Relaxed structures: amorphous SiO2/HfO2 with an oxide layer of 75% Zr and 25% Ba

Each slab has the added oxide between SiO2 below and HfO2 above. Learned potentials melted, quenched and relaxed it. DFT then relaxed only its middle, for up to 12 steps.

A slab (Ba2Hf24O110Si24Zr6), relaxed in r2SCAN:
166
Lattice="10.5 0 0 0 10.5 0 0 0 29" pbc="T T F"
O 6.88 1.986 5.109
O 9.453 3.037 5.099
O 0.9 5.006 5.202
O 8.8 5.603 5.323
O 7.811 8.13 5.344
O 8.746 0.333 5.482
O 3.539 5.602 5.5
O 6.226 5.941 5.602
Si 8.409 1.913 5.685
Si 9.922 4.499 5.719
O 1.839 7.519 5.713
O 4.389 0.881 5.761
O 4.967 3.49 5.808
Si 7.684 6.596 5.945
Si 5.539 1.998 6.032
Si 2.026 5.938 5.966
O 10.185 8.838 6.031
O 2.057 10.131 6.013
Si 4.941 5.082 6.119
Si 8.664 9.329 6.092
Si 1.22 8.806 6.456
Si 3.386 0.126 6.803
O 8.416 2.32 7.256
O 10.035 4.465 7.348
O 3.985 9.291 7.489
O 5.978 1.661 7.578
O 1.813 5.718 7.567
O 7.998 6.759 7.56
O 8.048 9.364 7.612
O 4.933 5.23 7.722
O 3.024 1.074 8.046
O 1.68 3.224 8.145
O 1.264 8.725 8.077
Si 0.859 4.606 8.262
O 5.887 7.891 8.271
Si 7.259 2.281 8.371
Si 7.469 8.053 8.412
Si 4.512 8.521 8.79
Si 2.812 2.386 8.939
O 6.753 3.717 8.989
Si 5.256 4.377 9.039
O 4.182 3.198 9.131
O 9.859 10.131 9.201
O 3.559 7.287 9.28
Si 0.68 9.217 9.488
O 7.892 1.474 9.601
O 0.402 4.851 9.776
O 7.896 8.05 9.944
Si 9.107 0.629 10.233
O 4.802 9.374 10.166
O 5.128 5.384 10.317
O 0.311 7.907 10.348
O 2.375 2.048 10.444
O 1.632 10.128 10.426
Si 3.824 6.379 10.613
O 10.29 1.484 10.899
O 2.585 5.444 10.999
Si 1.356 1.055 11.193
Si 1.076 4.9 11.27
Si 7.879 8.754 11.41
O 8.361 10.277 11.393
O 4.203 7.376 11.811
Si 4.853 8.895 11.771
Si 0.059 7.605 11.927
O 0.9 3.565 12.087
O 0.178 6.006 12.071
O 6.458 8.513 12.081
O 8.966 7.887 12.222
Ba 7.819 5.47 12.372
O 1.544 0.927 12.801
O 0.963 8.474 12.882
O 4.318 9.872 12.866
O 2.921 3.791 13.946
Zr 1.163 2.816 13.997
O 7.479 3.877 14.158
Zr 0.797 9.937 14.246
O 8.884 6.407 14.519
O 10.333 4.02 14.699
O 7.261 1.182 14.804
O 10.296 1.168 14.787
O 9.514 9.239 14.957
Si 6.844 2.739 15.083
Ba 4.604 0.027 15.253
O 5.254 2.767 15.35
Zr 3.505 3.934 15.777
Hf 8.937 4.774 15.765
O 1.886 9.634 15.804
Zr 8.758 0.407 15.926
O 2.048 2.496 15.931
O 2.635 5.758 15.996
Hf 8.689 7.671 16.082
O 7.198 6.098 16.249
O 7.3 9.259 16.317
O 7.707 3.069 16.481
O 9.994 6.241 16.836
Zr 1.478 5.834 17.549
O 9.966 8.731 17.541
O 0.02 0.843 17.673
O 10.487 3.936 17.696
O 2.689 0.746 17.786
O 7.913 0.766 17.836
O 2.622 4.061 17.8
O 5.216 4.233 17.758
O 5.452 0.805 17.94
O 5.145 7.831 17.904
Hf 1.424 9.611 17.86
Hf 1.466 2.386 18.019
Hf 6.32 6.047 18.004
O 2.099 7.728 17.962
Hf 6.706 2.581 18.302
Zr 6.674 9.472 18.323
O 7.759 7.499 18.39
O 7.689 4.664 18.641
Hf 3.992 0.729 19.402
Hf 9.333 0.76 19.395
Hf 3.934 4.229 19.434
Hf 9.438 4.169 19.412
O 2.758 5.904 19.447
Hf 3.766 7.707 19.404
Hf 9.451 7.957 19.37
O 2.845 9.519 19.506
O 2.854 2.455 19.63
O 8.179 2.454 19.642
O 10.316 6.059 19.736
O 8.148 9.585 19.727
O 0.194 2.452 19.832
O 0.219 9.585 19.823
O 5.401 2.59 19.878
O 5.303 5.999 19.874
O 5.35 9.541 19.906
O 4.213 0.779 21.531
O 9.462 0.777 21.527
O 4.212 4.277 21.532
O 9.461 4.272 21.523
O 4.212 7.777 21.53
O 9.46 7.775 21.523
O 1.493 0.775 21.722
O 6.743 0.781 21.726
O 1.492 4.278 21.719
O 6.741 4.279 21.725
O 1.491 7.776 21.723
O 6.741 7.78 21.731
Hf 0.378 2.526 22.004
Hf 5.627 2.53 22.015
Hf 0.379 6.025 22.005
Hf 5.629 6.029 22.015
Hf 0.379 9.526 22.007
Hf 5.63 9.53 22.014
Hf 2.965 0.776 23.114
Hf 8.216 0.779 23.114
Hf 2.963 4.276 23.114
Hf 8.217 4.276 23.112
Hf 2.966 7.775 23.115
Hf 8.219 7.777 23.115
O 1.82 2.529 23.53
O 4.263 2.526 23.491
O 7.072 2.53 23.539
O 9.515 2.527 23.484
O 1.82 6.026 23.536
O 4.264 6.028 23.49
O 7.074 6.027 23.541
O 9.515 6.024 23.48
O 1.821 9.527 23.537
O 4.263 9.526 23.487
O 7.073 9.533 23.541
O 9.515 9.522 23.483

A slab (Ba2Hf24O110Si24Zr6), relaxed in r2SCAN:
166
Lattice="10.5 0 0 0 10.5 0 0 0 30" pbc="T T F"
O 8.882 0.385 5.325
O 0.942 1.291 5.418
O 0.524 9.231 5.547
O 6.196 0.616 5.637
O 3.593 0.827 5.552
O 0.556 6.672 5.779
Si 10.387 0.167 5.905
O 7.774 2.646 6.118
O 2.601 3.229 6.06
Si 7.65 1.052 6.17
Si 2.325 1.642 6.161
O 9.667 4.363 6.276
O 2.803 8.039 6.284
Si 1.197 8.036 6.4
Si 4.857 0.524 6.535
O 7.023 5.058 6.541
O 5.389 7.23 6.467
Si 0.125 5.529 6.846
Si 8.195 3.984 6.897
O 4.294 5.002 6.872
Si 5.708 5.776 7.128
Si 4.173 8.086 7.144
O 4.696 9.592 7.237
Si 2.924 4.26 7.275
O 10.269 0.291 7.515
O 1.544 5.079 7.505
O 7.701 0.554 7.723
O 2.305 1.253 7.764
O 4.858 1.587 7.793
O 9.619 6.216 7.939
O 0.794 8.129 7.997
O 8.791 8.791 8.419
Si 8.999 10.402 8.425
O 8.339 3.732 8.493
O 3.883 7.493 8.638
Si 3.509 1.893 8.671
O 3.242 3.494 8.68
O 5.988 5.991 8.716
Si 9.894 7.629 8.676
Si 5.059 6.968 9.654
O 9.496 0.263 9.909
Si 7.872 3.369 10.005
O 3.644 1.374 10.207
O 6.047 8.15 10.204
O 6.409 3.996 10.291
O 9.971 7.544 10.277
O 7.658 1.815 10.439
O 0.638 5.285 10.813
O 8.949 3.999 11.008
O 4.335 6.384 10.988
O 1.964 7.552 11.137
Si 8.558 0.671 11.16
O 0.759 2.576 11.337
Si 0.491 6.827 11.296
O 3.936 3.846 11.363
Si 10.495 3.973 11.511
O 7.743 9.765 11.533
Si 3.877 2.229 11.606
Si 6.444 8.81 11.618
Si 5.569 3.833 11.65
Si 3.096 6.716 12.031
O 5.457 2.248 12.137
O 5.276 9.637 12.347
O 9.314 1.062 12.5
Zr 2.929 9.908 12.609
O 2.899 1.533 12.66
O 6.227 4.843 12.703
O 10.479 6.997 12.817
O 6.755 7.588 12.77
O 2.393 5.591 12.89
O 3.546 7.935 13.018
O 1.126 10.273 13.077
O 0.005 4.039 13.153
Zr 0.642 1.854 13.302
Si 6.647 6.092 13.615
Ba 9.355 9.252 14
Zr 0.756 5.688 14.289
Zr 5.223 8.568 14.331
O 3.774 10.091 14.377
O 7.915 5.852 14.518
O 5.322 6.462 14.494
O 9.964 1.541 15.043
O 1.675 2.848 15.02
O 6.857 9.131 15.352
O 2.276 6.184 15.493
O 10.107 7.071 15.52
O 10.243 4.622 15.78
O 1.235 9.46 15.813
O 4.184 8.183 16.067
Si 2.759 2.806 16.225
O 3.943 3.9 16.153
Zr 4.047 5.975 16.193
Hf 3.088 9.932 16.292
O 3.477 1.379 16.425
Hf 10.271 2.787 16.502
Hf 8.565 5.718 16.498
O 6.481 5.738 16.94
Zr 0.446 8.079 17.04
O 8.462 3.626 17.16
Ba 6.058 2.33 17.436
O 8.629 7.824 17.41
Hf 7.069 9.193 17.361
O 1.73 2.877 17.548
O 5.208 10.236 17.555
O 8.072 0.341 17.719
O 1.261 6.571 17.95
O 2.447 9.206 18.126
O 3.91 5.854 18.212
O 5.897 7.944 18.539
O 10.04 2.244 18.634
O 9.196 5.7 18.552
Hf 5.883 5.873 18.842
O 10.28 9.186 18.787
Hf 4.389 9.194 19.045
O 6.72 4.12 19.199
Hf 8.784 3.843 19.334
Hf 9.084 0.477 19.531
Hf 2.072 5.849 19.583
Hf 9.127 7.498 19.637
Hf 1.53 2.57 19.679
O 3.105 3.944 19.834
O 3.367 0.306 19.858
O 0.559 4.261 19.932
O 3.269 7.673 19.947
O 7.847 9.259 19.898
O 7.824 2.027 20.029
Hf 1.52 9.291 20.013
O 7.396 6.429 20.115
O 0.667 0.638 20.207
O 0.64 7.418 20.354
O 5.117 5.756 21.019
O 5.175 9.276 21.019
O 5.157 2.27 21.136
O 8.585 4.112 21.513
O 8.648 0.402 21.638
Hf 4.163 0.595 21.721
O 2.641 2.25 21.675
Hf 4.137 3.977 21.657
O 2.732 5.812 21.717
O 8.68 7.624 21.661
Hf 4.189 7.479 21.8
O 2.701 9.272 21.786
Hf 7.1 2.28 21.988
Hf 7.099 5.783 21.988
Hf 7.1 9.281 21.991
O 6.21 0.531 22.613
O 0.185 2.271 22.644
O 6.211 4.031 22.606
O 0.184 5.776 22.647
O 6.209 7.531 22.615
O 0.184 9.275 22.656
Hf 9.623 4.029 23.348
Hf 9.622 0.529 23.36
Hf 9.622 7.529 23.356
O 3.262 0.527 23.534
O 3.264 4.031 23.532
O 3.266 7.529 23.544
Hf 1.935 2.276 23.581
Hf 1.937 5.777 23.583
Hf 1.937 9.275 23.586
O 8.408 2.279 23.707
O 8.406 5.773 23.703
O 8.405 9.275 23.713
O 0.896 0.529 24.43
O 0.897 4.024 24.42
O 0.895 7.523 24.428

A slab (Ba2Hf24O110Si24Zr6), relaxed in r2SCAN:
166
Lattice="10.5 0 0 0 10.5 0 0 0 29" pbc="T T F"
O 8.595 2.858 5.025
O 0.786 3.398 5.201
O 10.207 0.818 5.289
O 5.875 2.416 5.346
O 2.65 5.409 5.364
O 3.262 2.797 5.5
Si 10.053 2.413 5.627
O 3.583 8.041 5.573
O 1.741 9.798 5.565
O 4.184 0.282 5.785
Si 7.246 3.088 5.926
Si 2.167 3.931 5.904
Si 4.482 1.883 6.03
O 9.866 8.601 5.983
O 5.073 6.066 6.137
Si 0.245 10.005 6.099
O 7.181 4.684 6.209
Si 3.532 6.531 6.177
O 7.477 7.368 6.175
Si 3.209 9.513 6.161
Si 6.567 6.095 6.712
Si 8.673 8.107 7.007
O 10.048 2.59 7.237
O 7.49 2.323 7.335
O 2.063 4.099 7.539
O 4.572 2.184 7.62
O 2.935 6.519 7.698
O 0.291 10.341 7.69
O 3.147 9.309 7.763
O 8.343 9.506 7.802
Si 8.811 2.454 8.257
O 6.499 6.269 8.333
O 8.938 7.068 8.276
Si 2.335 5.307 8.61
Si 9.527 10.202 8.699
O 8.343 3.909 8.939
O 0.726 5.675 8.944
Si 4.731 1.485 9.053
O 5.755 0.195 9.161
O 9.051 1.193 9.189
Si 3.037 9.768 9.321
O 3.255 0.871 9.416
Si 7.437 5.222 9.398
Si 9.942 6.492 9.492
O 3.274 4.997 9.838
O 5.201 2.65 10.014
O 1.684 9.274 9.998
O 9.646 9.465 10.087
O 8.637 5.915 10.314
O 4.117 9.133 10.403
Si 5.694 9.707 10.482
O 6.417 4.849 10.6
O 0.161 7.294 10.72
O 6.633 8.449 10.682
Si 0.404 8.882 10.888
Si 5.707 3.524 11.259
Si 3.407 5.28 11.464
O 4.202 6.676 11.708
O 5.603 0.217 11.767
O 6.685 2.611 12.143
O 4.43 4.091 12.057
O 2.039 5.062 12.177
Zr 6.691 7.177 12.361
O 0.507 9.331 12.398
O 8.135 0.355 12.482
Si 6.722 1.054 12.638
Zr 3.592 8.402 12.813
O 8.303 7.896 13.136
Ba 10.343 5.821 13.238
O 5.429 8.258 13.382
O 6.874 5.409 13.504
O 2.4 7.139 13.73
Zr 9.415 9.813 13.668
O 0.384 3.431 13.768
O 6.218 1.072 14.188
O 3.092 9.494 14.462
O 9.953 0.965 14.62
Ba 2.92 4.192 14.566
O 1.979 1.567 14.747
Si 0.445 2.229 14.79
Si 7.181 5.306 15.085
O 10.045 8.524 15.12
O 7.668 9.62 15.136
O 8.694 5.859 15.407
Si 6.488 0.161 15.491
Hf 2.326 7.721 15.622
O 6.424 6.582 15.836
Zr 3.132 0.538 15.937
O 4.305 2.303 15.87
O 6.718 3.982 15.9
Zr 8.374 7.844 15.934
O 5.134 9.941 16.05
O 0.919 6.378 16.067
O 0.435 2.916 16.276
O 3.726 6.513 16.279
O 1.981 9.361 16.805
O 6.873 0.982 16.883
Hf 5.706 2.783 17.152
Hf 5.333 6.479 17.508
O 7.003 8.305 17.641
O 9.546 8.004 17.714
O 1.835 1.132 17.757
O 4.742 4.489 17.924
Hf 0.292 6.136 17.886
O 4.489 1.059 18.026
O 9.54 4.489 17.997
O 9.794 0.985 18.091
O 4.445 8.211 18.077
Hf 0.459 2.824 18.209
Hf 0.578 9.819 18.228
Hf 5.626 9.866 18.161
O 1.678 4.75 18.289
O 1.411 7.595 18.734
O 7.184 2.81 18.892
O 6.995 6.09 18.968
Hf 8.329 1.17 19.424
Hf 3.301 4.389 19.449
Zr 8.252 8.061 19.35
Hf 3.084 1.141 19.479
Hf 8.211 4.566 19.451
O 7.132 10.035 19.491
Hf 3.084 8.179 19.555
O 1.902 2.773 19.695
O 1.881 9.929 19.704
O 4.012 6.305 19.865
O 9.492 6.337 19.884
O 9.633 9.629 19.873
O 4.406 9.846 19.95
O 4.399 2.777 19.993
O 9.577 2.807 19.963
O 3.166 1.052 21.584
O 8.417 1.058 21.578
O 3.162 4.556 21.582
O 8.411 4.558 21.579
O 8.414 8.05 21.582
O 3.165 8.056 21.585
O 0.442 1.051 21.78
O 5.694 1.052 21.771
O 0.44 4.553 21.784
O 5.69 4.553 21.772
O 0.442 8.046 21.783
O 5.691 8.053 21.773
Hf 4.576 2.802 22.063
Hf 9.827 2.802 22.066
Hf 4.575 6.302 22.062
Hf 9.826 6.299 22.072
Hf 4.575 9.803 22.066
Hf 9.829 9.8 22.065
Hf 1.913 1.05 23.169
Hf 7.163 1.052 23.161
Hf 1.914 4.55 23.17
Hf 7.16 4.552 23.163
Hf 1.913 8.049 23.172
Hf 7.161 8.051 23.164
O 3.206 2.801 23.535
O 8.454 2.804 23.534
O 3.209 6.302 23.538
O 8.455 6.301 23.543
O 3.207 9.805 23.541
O 8.455 9.805 23.532
O 0.765 2.801 23.596
O 6.013 2.802 23.589
O 0.766 6.299 23.602
O 6.014 6.303 23.587
O 0.764 9.798 23.595
O 6.014 9.803 23.59

A slab (Ba2Hf24O110Si24Zr6), relaxed in r2SCAN:
166
Lattice="10.5 0 0 0 10.5 0 0 0 29" pbc="T T F"
O 2.804 2.815 5.175
O 8.186 3.61 5.156
O 5.684 2.677 5.322
O 4.209 0.537 5.386
O 9.304 6.249 5.413
O 7.726 0.898 5.54
O 0.268 4.088 5.496
O 0.856 7.983 5.598
Si 4.201 2.12 5.748
Si 7.235 2.443 5.831
Si 9.264 4.665 5.829
O 8.827 8.846 5.839
O 6.186 9.282 5.819
O 3.549 8.567 5.906
Si 1.425 3.113 6.067
Si 9.853 7.605 6.149
Si 4.667 9.713 6.207
Si 7.643 9.903 6.232
O 0.707 1.694 6.46
Si 2.077 8.446 6.581
O 1.689 9.894 7.186
O 4.124 2.274 7.354
O 8.797 4.752 7.384
O 7.365 2.613 7.453
O 1.978 3.761 7.452
Si 0.971 0.713 7.743
O 2.145 7.383 7.814
O 10.065 7.369 7.775
O 4.688 10.034 7.795
O 7.71 10.076 7.842
Si 2.926 2.761 8.321
Si 7.881 3.848 8.371
O 10.11 0.345 8.506
O 1.993 1.491 8.751
Si 0.854 7.152 8.778
Si 8.617 0.147 9.131
O 6.602 4.316 9.242
O 9.147 3.632 9.302
Si 4.633 9.627 9.387
O 0.932 5.628 9.491
O 5.187 8.048 9.633
O 3.594 3.283 9.652
O 3.234 9.881 10.025
O 5.835 0.039 10.101
O 0.616 8.091 10.112
O 8.724 1.444 10.243
O 8.262 9.584 10.303
Si 9.05 2.979 10.739
Si 6.51 4.507 10.862
Si 0.943 4.936 10.997
O 6.632 6.106 11.107
Si 5.596 7.425 11.076
Ba 1.369 0.455 11.17
Si 6.905 9.973 11.171
Si 3.578 3.369 11.277
O 0 3.557 11.303
O 7.759 3.642 11.492
O 2.418 4.507 11.507
O 5.079 4.072 11.567
Si 0.691 7.745 11.739
O 6.418 8.602 11.855
O 0.449 6.148 11.965
O 4.407 6.872 11.992
O 3.289 2.037 12.083
O 2.174 8.31 12.141
O 7.089 0.588 12.336
O 10.148 8.551 12.663
O 9.512 1.376 13.256
Zr 5.095 5.754 13.516
Si 8.015 0.846 13.632
Si 2.609 8.953 13.587
O 1.594 10.249 13.733
O 6.58 4.409 13.93
O 4.056 9.647 13.863
O 6.181 7.169 14.246
O 1.659 2.494 14.304
Zr 3.248 1.24 14.396
O 4.838 2.432 14.419
O 8.1 9.9 14.422
O 7.489 2.039 14.608
Zr 10.17 9.351 14.569
O 2.074 7.906 14.683
Si 6.237 3.089 14.824
Zr 10.39 2.425 14.916
O 3.69 5.476 14.851
Zr 5.952 9.028 15.268
Ba 8.243 6.016 15.537
O 10.372 0.573 15.764
O 10.261 4.178 15.84
O 10.151 7.981 15.907
Zr 2.925 6.763 16.096
O 5.651 0.287 16.175
O 2.703 0.648 16.169
O 6.226 3.659 16.335
O 4.487 7.967 16.288
O 6.974 8.179 16.734
Hf 1.139 0.372 17.369
O 1.571 6.051 17.502
O 1.991 8.935 17.575
O 1.282 2.416 17.734
O 9.165 2.684 17.711
O 4.04 2.489 17.834
O 4.125 5.907 17.802
Hf 0.068 4.092 17.901
O 9.501 6.015 17.908
Hf 5.394 0.858 18.076
Hf 5.301 4.115 18.052
Hf 5.563 7.563 18.118
Hf 0.316 7.71 18.057
O 9.975 9.558 18.068
O 6.658 5.65 18.347
O 4.748 9.452 18.377
O 7.249 0.416 18.728
O 6.385 2.743 18.977
O 1.848 0.505 19.3
Hf 8.268 2.275 19.376
Hf 2.72 2.421 19.371
Hf 2.777 5.889 19.435
O 7.123 7.925 19.42
Hf 3.02 9.306 19.425
Hf 8.483 9.518 19.409
O 1.57 4.231 19.453
Hf 8.24 6.12 19.471
O 1.698 7.616 19.652
O 9.213 4.204 19.813
O 4.234 0.831 19.901
O 4.149 4.221 19.865
O 4.257 7.517 19.877
O 9.585 7.681 19.864
O 9.448 0.738 20.005
O 3.034 2.439 21.547
O 3.039 5.944 21.546
O 8.284 2.447 21.55
O 8.287 5.943 21.552
O 3.037 9.45 21.551
O 8.288 9.443 21.551
O 0.312 2.444 21.747
O 5.562 2.442 21.744
O 0.315 5.942 21.74
O 5.565 5.945 21.748
O 0.314 9.443 21.748
O 5.567 9.444 21.742
Hf 4.448 0.692 22.035
Hf 9.7 0.693 22.035
Hf 4.452 4.193 22.03
Hf 9.698 4.193 22.035
Hf 4.452 7.695 22.032
Hf 9.701 7.692 22.035
Hf 1.786 2.442 23.134
Hf 7.033 2.442 23.134
Hf 1.787 5.941 23.13
Hf 7.037 5.942 23.138
Hf 1.786 9.443 23.136
Hf 7.036 9.443 23.134
O 3.079 0.695 23.51
O 8.328 0.696 23.506
O 3.081 4.192 23.5
O 8.33 4.195 23.51
O 3.081 7.695 23.502
O 8.331 7.693 23.508
O 0.638 0.694 23.562
O 5.886 0.692 23.561
O 0.639 4.196 23.56
O 5.888 4.193 23.559
O 0.64 7.69 23.561
O 5.889 7.697 23.562

A slab (Ba2Hf24O110Si24Zr6), relaxed in r2SCAN:
166
Lattice="10.5 0 0 0 10.5 0 0 0 29" pbc="T T F"
O 7.322 1.73 5.152
O 6.641 9.567 5.232
O 9.236 10.458 5.261
O 7.495 7.1 5.418
O 0.609 8.67 5.377
O 7.77 4.581 5.47
O 1.306 0.767 5.62
Si 7.697 0.242 5.704
O 10.034 6.24 5.683
O 4.83 7.526 5.819
O 2.22 6.694 5.877
Si 0.179 10.134 5.915
Si 6.352 8.117 5.964
O 3.028 2.708 6.091
Si 7.357 3.101 6.058
Si 8.454 5.959 6.06
O 4.219 4.967 6.18
Si 0.727 7.261 6.178
Si 3.73 6.478 6.444
O 5.844 3.1 6.676
Si 1.938 1.7 6.792
Si 4.263 3.494 6.847
O 8.655 2.882 6.987
O 7.672 0.173 7.338
O 6.643 8.289 7.547
O 0.143 10.117 7.545
O 0.671 2.4 7.593
O 8.443 6.073 7.693
O 0.541 7.594 7.778
O 2.887 0.908 7.879
O 3.634 6.554 8.042
Si 9.725 2.888 8.174
Si 7.491 9.409 8.347
O 3.903 3.24 8.439
Si 0.024 8.908 8.626
O 10.012 4.357 8.809
O 8.919 8.856 8.922
Si 3.535 1.786 9.066
Si 9.106 5.687 9.165
O 9.14 1.919 9.368
O 5.329 5.439 9.628
Si 3.941 6.252 9.591
O 6.544 9.654 9.588
O 4.784 1.099 9.79
O 6.943 3.251 9.752
O 0.952 9.403 9.837
O 2.322 1.965 10.094
O 10.034 6.696 10.146
O 7.854 5.583 10.183
O 2.764 5.362 10.307
Si 6.532 4.682 10.386
O 4.076 7.683 10.361
Si 5.877 0.199 10.575
Si 8.06 2.317 10.559
O 7.088 1.096 11.128
Si 1.117 9.678 11.404
Si 2.02 2.065 11.65
Si 4.06 8.566 11.713
O 5.115 9.798 11.688
O 8.771 2.955 11.801
Si 2.161 5.014 11.782
Si 10.258 6.976 11.758
O 0.995 0.753 11.947
O 1.355 3.556 11.894
O 6.066 4.424 11.922
O 2.587 9.26 11.899
O 0.081 8.603 12.094
O 1.132 6.198 12.183
O 3.384 2.082 12.494
O 3.416 4.915 12.815
O 9.098 6.553 12.784
Zr 4.848 3.363 13.05
O 4.229 7.653 13.01
O 5.843 1.801 13.977
Ba 9.738 2.464 13.957
Zr 4.428 6.276 14.439
Zr 8.451 6.002 14.602
O 6.191 9.771 14.613
O 3.606 0.186 14.665
O 6.483 6.714 14.697
Ba 1.847 8.888 14.714
Si 5.173 0.513 14.784
O 4.972 4.234 14.854
O 7.713 4.148 14.959
O 2.4 6.198 14.981
O 10.222 4.971 15.128
O 1.211 1 15.618
O 8.147 1.372 15.8
O 8.659 7.665 15.818
Hf 6.564 2.814 15.9
O 4.394 7.74 15.853
Zr 6.524 8.413 15.927
Zr 1.384 5.097 16.172
O 5.145 1.211 16.267
Zr 2.829 1.153 16.537
O 2.599 3.477 16.742
O 2.626 9.58 17.339
O 7.839 9.556 17.408
Hf 8.98 0.962 17.533
O 7.779 2.942 17.63
O 5.367 3.26 17.576
O 0.065 6.014 17.629
O 2.632 6.189 17.639
O 5.441 9.209 17.556
O 10.293 2.795 17.713
O 10.336 9.725 17.676
O 7.952 6.145 17.765
O 5.161 6.174 17.827
Hf 3.876 7.966 17.927
Hf 9.078 7.975 17.925
Hf 3.925 4.545 18.09
Hf 9.014 4.467 18.204
O 2.275 1.219 18.609
O 7.71 0.96 19.108
Hf 1.292 9.836 19.051
Hf 6.471 9.773 19.197
Hf 1.081 2.686 19.277
Hf 6.414 2.667 19.262
Hf 6.532 6.243 19.306
Hf 1.287 6.279 19.299
O 2.338 4.357 19.374
O 2.359 8.046 19.375
O 7.645 8.018 19.405
O 7.612 4.441 19.636
O 10.354 7.853 19.597
O 10.484 0.947 19.724
O 5.252 0.963 19.698
O 10.332 4.505 19.745
O 5.08 7.961 19.714
O 5.069 4.427 19.776
O 1.036 2.704 21.375
O 6.285 2.709 21.369
O 1.038 6.21 21.374
O 6.286 6.206 21.367
O 1.038 9.706 21.379
O 6.287 9.706 21.368
O 3.755 2.707 21.56
O 9.01 2.708 21.568
O 3.76 6.208 21.568
O 9.008 6.21 21.563
O 3.759 9.71 21.561
O 9.012 9.707 21.569
Hf 4.875 0.959 21.848
Hf 4.873 4.457 21.85
Hf 4.876 7.959 21.848
Hf 10.127 0.958 21.86
Hf 10.123 4.46 21.854
Hf 10.128 7.957 21.859
Hf 2.289 2.706 22.958
Hf 7.536 2.707 22.955
Hf 2.289 6.207 22.959
Hf 7.536 6.207 22.953
Hf 2.294 9.707 22.96
Hf 7.539 9.706 22.954
O 0.995 0.958 23.336
O 6.243 0.96 23.322
O 0.992 4.461 23.326
O 6.239 4.458 23.325
O 0.997 7.956 23.334
O 6.244 7.958 23.323
O 3.439 0.957 23.377
O 8.684 0.957 23.381
O 3.434 4.453 23.379
O 8.682 4.46 23.378
O 3.44 7.96 23.378
O 8.685 7.955 23.381
